Relaxed structures: NiAl4Si

In NiAl4Si, every Si atom was replaced by Ga, Ge, Sn or Pb. Each began in the structure of NiAl4Si, and the atoms and the lattice relaxed within its symmetry.

NiAl4Si (P4/mmm), relaxed in LDA (GPAW):
{"group": "P4/mmm", "cell": {"a": 3.991, "c": 5.979}, "sites": [["Al", "4i", 0, 0.5, 0.2237], ["Ni", "1a", 0, 0, 0], ["Si", "1d", 0.5, 0.5, 0.5]]}

NiAl4Si (P4/mmm), relaxed in TM (VASP):
{"group": "P4/mmm", "cell": {"a": 4.001, "c": 5.988}, "sites": [["Al", "4i", 0, 0.5, 0.2256], ["Ni", "1a", 0, 0, 0], ["Si", "1d", 0.5, 0.5, 0.5]]}

NiAl4Si (P4/mmm), relaxed in LAK (VASP):
{"group": "P4/mmm", "cell": {"a": 4.04, "c": 6.017}, "sites": [["Al", "4i", 0, 0.5, 0.2257], ["Ni", "1a", 0, 0, 0], ["Si", "1d", 0.5, 0.5, 0.5]]}

NiAl4Ga (P4/mmm), relaxed in PBEsol (our DFT code):
{"group": "P4/mmm", "cell": {"a": 4.041, "c": 6.016}, "sites": [["Al", "4i", 0, 0.5, 0.225], ["Ga", "1d", 0.5, 0.5, 0.5], ["Ni", "1a", 0, 0, 0]]}

NiAl4Ga (P4/mmm), relaxed in LDA (GPAW):
{"group": "P4/mmm", "cell": {"a": 4.011, "c": 6.0}, "sites": [["Al", "4i", 0, 0.5, 0.2234], ["Ga", "1d", 0.5, 0.5, 0.5], ["Ni", "1a", 0, 0, 0]]}

NiAl4Ga (P4/mmm), relaxed in TM (VASP):
{"group": "P4/mmm", "cell": {"a": 4.022, "c": 5.996}, "sites": [["Al", "4i", 0, 0.5, 0.2259], ["Ga", "1d", 0.5, 0.5, 0.5], ["Ni", "1a", 0, 0, 0]]}

NiAl4Ga (P4/mmm), relaxed in LAK (VASP):
{"group": "P4/mmm", "cell": {"a": 4.067, "c": 6.067}, "sites": [["Al", "4i", 0, 0.5, 0.2244], ["Ga", "1d", 0.5, 0.5, 0.5], ["Ni", "1a", 0, 0, 0]]}

NiAl4Ga (P4/mmm), relaxed in HSE06 (our DFT code):
{"group": "P4/mmm", "cell": {"a": 4.061, "c": 6.002}, "sites": [["Al", "4i", 0, 0.5, 0.2246], ["Ga", "1d", 0.5, 0.5, 0.5], ["Ni", "1a", 0, 0, 0]]}

NiAl4Ge (P4/mmm), relaxed in PBEsol (our DFT code):
{"group": "P4/mmm", "cell": {"a": 4.028, "c": 6.159}, "sites": [["Al", "4i", 0, 0.5, 0.2182], ["Ge", "1d", 0.5, 0.5, 0.5], ["Ni", "1a", 0, 0, 0]]}

NiAl4Ge (P4/mmm), relaxed in LDA (GPAW):
{"group": "P4/mmm", "cell": {"a": 3.999, "c": 6.109}, "sites": [["Al", "4i", 0, 0.5, 0.2177], ["Ge", "1d", 0.5, 0.5, 0.5], ["Ni", "1a", 0, 0, 0]]}

NiAl4Ge (P4/mmm), relaxed in TM (VASP):
{"group": "P4/mmm", "cell": {"a": 4.009, "c": 6.125}, "sites": [["Al", "4i", 0, 0.5, 0.2192], ["Ge", "1d", 0.5, 0.5, 0.5], ["Ni", "1a", 0, 0, 0]]}

NiAl4Ge (P4/mmm), relaxed in LAK (VASP):
{"group": "P4/mmm", "cell": {"a": 4.061, "c": 6.169}, "sites": [["Al", "4i", 0, 0.5, 0.2186], ["Ge", "1d", 0.5, 0.5, 0.5], ["Ni", "1a", 0, 0, 0]]}

NiAl4Ge (P4/mmm), relaxed in HSE06 (our DFT code):
{"group": "P4/mmm", "cell": {"a": 4.043, "c": 6.121}, "sites": [["Al", "4i", 0, 0.5, 0.2185], ["Ge", "1d", 0.5, 0.5, 0.5], ["Ni", "1a", 0, 0, 0]]}

NiAl4Sn (P4/mmm), relaxed in PBEsol (our DFT code):
{"group": "P4/mmm", "cell": {"a": 4.065, "c": 6.647}, "sites": [["Al", "4i", 0, 0.5, 0.2019], ["Ni", "1a", 0, 0, 0], ["Sn", "1d", 0.5, 0.5, 0.5]]}

NiAl4Sn (P4/mmm), relaxed in LDA (GPAW):
{"group": "P4/mmm", "cell": {"a": 4.032, "c": 6.581}, "sites": [["Al", "4i", 0, 0.5, 0.202], ["Ni", "1a", 0, 0, 0], ["Sn", "1d", 0.5, 0.5, 0.5]]}

NiAl4Sn (P4/mmm), relaxed in TM (VASP):
{"group": "P4/mmm", "cell": {"a": 4.037, "c": 6.635}, "sites": [["Al", "4i", 0, 0.5, 0.2022], ["Ni", "1a", 0, 0, 0], ["Sn", "1d", 0.5, 0.5, 0.5]]}

NiAl4Sn (P4/mmm), relaxed in LAK (VASP):
{"group": "P4/mmm", "cell": {"a": 4.101, "c": 6.721}, "sites": [["Al", "4i", 0, 0.5, 0.2007], ["Ni", "1a", 0, 0, 0], ["Sn", "1d", 0.5, 0.5, 0.5]]}

NiAl4Sn (P4/mmm), relaxed in HSE06 (our DFT code):
{"group": "P4/mmm", "cell": {"a": 4.077, "c": 6.642}, "sites": [["Al", "4i", 0, 0.5, 0.2021], ["Ni", "1a", 0, 0, 0], ["Sn", "1d", 0.5, 0.5, 0.5]]}

NiAl4Pb (P4/mmm), relaxed in PBEsol (our DFT code):
{"group": "P4/mmm", "cell": {"a": 4.052, "c": 6.983}, "sites": [["Al", "4i", 0, 0.5, 0.1919], ["Ni", "1a", 0, 0, 0], ["Pb", "1d", 0.5, 0.5, 0.5]]}

NiAl4Pb (P4/mmm), relaxed in LDA (GPAW):
{"group": "P4/mmm", "cell": {"a": 4.028, "c": 6.845}, "sites": [["Al", "4i", 0, 0.5, 0.1936], ["Ni", "1a", 0, 0, 0], ["Pb", "1d", 0.5, 0.5, 0.5]]}

NiAl4Pb (P4/mmm), relaxed in TM (VASP):
{"group": "P4/mmm", "cell": {"a": 4.021, "c": 7.022}, "sites": [["Al", "4i", 0, 0.5, 0.1911], ["Ni", "1a", 0, 0, 0], ["Pb", "1d", 0.5, 0.5, 0.5]]}

NiAl4Pb (P4/mmm), relaxed in LAK (VASP) (doubtful: it relaxed to a cell whose proportions differ from the given one's by over 8%):
{"group": "P4/mmm", "cell": {"a": 4.019, "c": 7.625}, "sites": [["Al", "4i", 0, 0.5, 0.1787], ["Ni", "1a", 0, 0, 0], ["Pb", "1d", 0.5, 0.5, 0.5]]}

NiAl4Pb (P4/mmm), relaxed in HSE06 (our DFT code):
{"group": "P4/mmm", "cell": {"a": 4.067, "c": 6.961}, "sites": [["Al", "4i", 0, 0.5, 0.1921], ["Ni", "1a", 0, 0, 0], ["Pb", "1d", 0.5, 0.5, 0.5]]}

NiAl4Ga (P4/mmm), held on the lattice of NiAl4Si, relaxed in r2SCAN (our DFT code):
{"group": "P4/mmm", "cell": {"a": 4.028, "c": 6.01}, "sites": [["Al", "4i", 0, 0.5, 0.225], ["Ga", "1d", 0.5, 0.5, 0.5], ["Ni", "1a", 0, 0, 0]]}

NiAl4Ga (P4/mmm), held on the lattice of NiAl4Si, relaxed in PBEsol (our DFT code):
{"group": "P4/mmm", "cell": {"a": 4.02, "c": 6.029}, "sites": [["Al", "4i", 0, 0.5, 0.2249], ["Ga", "1d", 0.5, 0.5, 0.5], ["Ni", "1a", 0, 0, 0]]}

NiAl4Ga (P4/mmm), held on the lattice of NiAl4Si, relaxed in LDA (GPAW):
{"group": "P4/mmm", "cell": {"a": 3.991, "c": 5.979}, "sites": [["Al", "4i", 0, 0.5, 0.2238], ["Ga", "1d", 0.5, 0.5, 0.5], ["Ni", "1a", 0, 0, 0]]}

NiAl4Ga (P4/mmm), held on the lattice of NiAl4Si, relaxed in TM (VASP):
{"group": "P4/mmm", "cell": {"a": 4.001, "c": 5.989}, "sites": [["Al", "4i", 0, 0.5, 0.2261], ["Ga", "1d", 0.5, 0.5, 0.5], ["Ni", "1a", 0, 0, 0]]}

NiAl4Ga (P4/mmm), held on the lattice of NiAl4Si, relaxed in LAK (VASP):
{"group": "P4/mmm", "cell": {"a": 4.04, "c": 6.015}, "sites": [["Al", "4i", 0, 0.5, 0.2252], ["Ga", "1d", 0.5, 0.5, 0.5], ["Ni", "1a", 0, 0, 0]]}

NiAl4Ga (P4/mmm), held on the lattice of NiAl4Si, relaxed in HSE06 (our DFT code):
{"group": "P4/mmm", "cell": {"a": 4.027, "c": 6.018}, "sites": [["Al", "4i", 0, 0.5, 0.2246], ["Ga", "1d", 0.5, 0.5, 0.5], ["Ni", "1a", 0, 0, 0]]}
